Relaxed structures: Fm-3m Al(111) on P63/mmc Zr2N2S(0001)

7 cells of Al(111) on 4 of Zr2N2S(0001), with [3-1-2] along [11-20]; the film is strained by −2.9% and −2.9% in the plane and +2.4% along its normal. The learned potential PET-MAD placed the film on the substrate, for up to three pairs of terminations. DFT then relaxed up to 6 Å on each side of the interface, with the rest of the substrate held and the rest of the film rigid, and the same atoms of each slab alone.

The interface (Al42N32S16Zr32), relaxed in r2SCAN+rVV10:
122
Lattice="7.2234 0 0 -3.6117 6.2557 0 0 0 51.84" pbc="T T F"
N 1.808 1.052 6.725
N 5.42 1.052 6.725
N 0.002 4.18 6.725
N 3.614 4.18 6.725
Zr 0.002 2.092 7.263
Zr 3.614 2.092 7.263
Zr -1.804 5.22 7.263
Zr 1.808 5.22 7.263
S 0 0.002 9.137
S 3.612 0.002 9.137
S -1.806 3.13 9.137
S 1.806 3.13 9.137
Zr -0.003 2.085 11.033
Zr 3.609 2.085 11.033
Zr -1.809 5.213 11.033
Zr 1.803 5.213 11.033
N 1.806 1.043 11.468
N 5.418 1.043 11.468
N 0 4.17 11.468
N 3.612 4.17 11.468
N 0 2.085 13.21
N 3.612 2.085 13.21
N -1.806 5.213 13.21
N 1.806 5.213 13.21
Zr 1.806 1.043 13.654
Zr 5.418 1.043 13.654
Zr 0 4.17 13.654
Zr 3.612 4.17 13.654
S 0 0 15.549
S 3.612 0 15.549
S -1.806 3.128 15.549
S 1.806 3.128 15.549
Zr 1.806 1.043 17.444
Zr 5.418 1.043 17.444
Zr 0 4.17 17.444
Zr 3.612 4.17 17.444
N 0 2.085 17.889
N 3.612 2.085 17.889
N -1.806 5.213 17.889
N 1.806 5.213 17.889
N 1.806 1.043 19.631
N 5.418 1.043 19.631
N 0 4.17 19.631
N 3.612 4.17 19.631
Zr 0 2.085 20.075
Zr 3.612 2.085 20.075
Zr -1.806 5.213 20.075
Zr 1.806 5.213 20.075
S 0 0 21.97
S 3.612 0 21.97
S -1.806 3.128 21.97
S 1.806 3.128 21.97
Zr 0 2.085 23.865
Zr 3.612 2.085 23.865
Zr -1.806 5.213 23.865
Zr 1.806 5.213 23.865
N 1.806 1.043 24.31
N 5.418 1.043 24.31
N 0 4.17 24.31
N 3.612 4.17 24.31
N -0.001 2.086 26.054
N 3.612 2.082 26.06
N -1.804 5.217 26.06
N 1.801 5.214 26.06
Zr 1.807 1.044 26.481
Zr 5.42 1.042 26.48
Zr -0.001 4.17 26.48
Zr 3.612 4.17 26.472
S 7.216 0.008 28.395
S -1.799 3.132 28.394
S 1.803 3.119 28.396
S 3.61 0.004 28.459
Zr 3.61 4.172 30.15
Zr 5.461 1.012 30.299
Zr 1.808 1.1 30.304
Zr -0.052 4.15 30.297
N -0.004 2.09 30.672
N 3.727 2.149 30.838
N 1.8 5.09 30.835
N -1.917 5.284 30.833
Al 4.028 2.584 32.737
Al 2.016 4.602 32.728
Al -2.445 5.341 32.731
Al 6.187 0.901 33.374
Al 1.538 1.777 33.366
Al -0.506 3.574 33.366
Al 3.608 0.009 33.528
Al 2.607 2.986 35.582
Al -2.089 3.88 35.584
Al 3.103 5.624 35.585
Al 2.04 0.289 35.688
Al 4.663 1.21 35.695
Al 0.008 2.08 35.678
Al 0.533 4.735 35.684
Al 0.528 0.58 38
Al 3.108 1.474 38
Al 5.687 2.368 38
Al 1.044 3.261 38
Al 3.624 4.155 38
Al -1.02 5.048 38
Al 1.56 5.942 38
Al 6.203 0.878 40.352
Al 1.56 1.772 40.352
Al 4.139 2.665 40.352
Al -0.504 3.559 40.352
Al 2.076 4.453 40.352
Al -2.568 5.346 40.352
Al 0.012 6.24 40.352
Al 2.082 0.283 42.708
Al 4.662 1.177 42.708
Al 0.018 2.071 42.708
Al 2.598 2.964 42.708
Al -2.046 3.858 42.708
Al 0.534 4.752 42.708
Al 3.114 5.645 42.708
Al 0.537 0.577 45.078
Al 3.117 1.471 45.078
Al 5.696 2.365 45.078
Al 1.053 3.258 45.078
Al 3.632 4.152 45.078
Al -1.011 5.046 45.078
Al 1.569 5.939 45.078

The strained slab of Fm-3m Al(111) alone (Al42), relaxed in r2SCAN+rVV10:
42
Lattice="7.2234 0 0 -3.6117 6.2557 0 0 0 25.6" pbc="T T F"
Al 6.195 0.89 6.902
Al 1.551 1.785 6.903
Al 4.13 2.679 6.905
Al -0.513 3.572 6.9
Al 2.067 4.467 6.905
Al -2.577 5.359 6.901
Al 0.003 6.254 6.905
Al 2.07 0.305 9.266
Al 4.65 1.199 9.267
Al 0.007 2.092 9.266
Al 2.587 2.986 9.267
Al -2.056 3.878 9.266
Al 0.522 4.773 9.267
Al 3.102 5.668 9.267
Al 0.519 0.606 11.621
Al 3.099 1.5 11.621
Al 5.678 2.393 11.621
Al 1.035 3.287 11.621
Al 3.615 4.181 11.621
Al -1.029 5.074 11.621
Al 1.551 5.968 11.621
Al 3.615 0.01 13.973
Al 6.194 0.904 13.973
Al 1.551 1.798 13.973
Al 4.13 2.691 13.973
Al -0.513 3.585 13.973
Al 2.067 4.479 13.973
Al -2.577 5.372 13.973
Al 2.073 0.309 16.329
Al 4.653 1.203 16.329
Al 0.009 2.096 16.329
Al 2.589 2.99 16.329
Al -2.055 3.884 16.329
Al 0.525 4.777 16.329
Al 3.105 5.671 16.329
Al 0.528 0.603 18.7
Al 3.108 1.497 18.7
Al 5.687 2.39 18.7
Al 1.044 3.284 18.7
Al 3.623 4.178 18.7
Al -1.02 5.072 18.7
Al 1.56 5.965 18.7
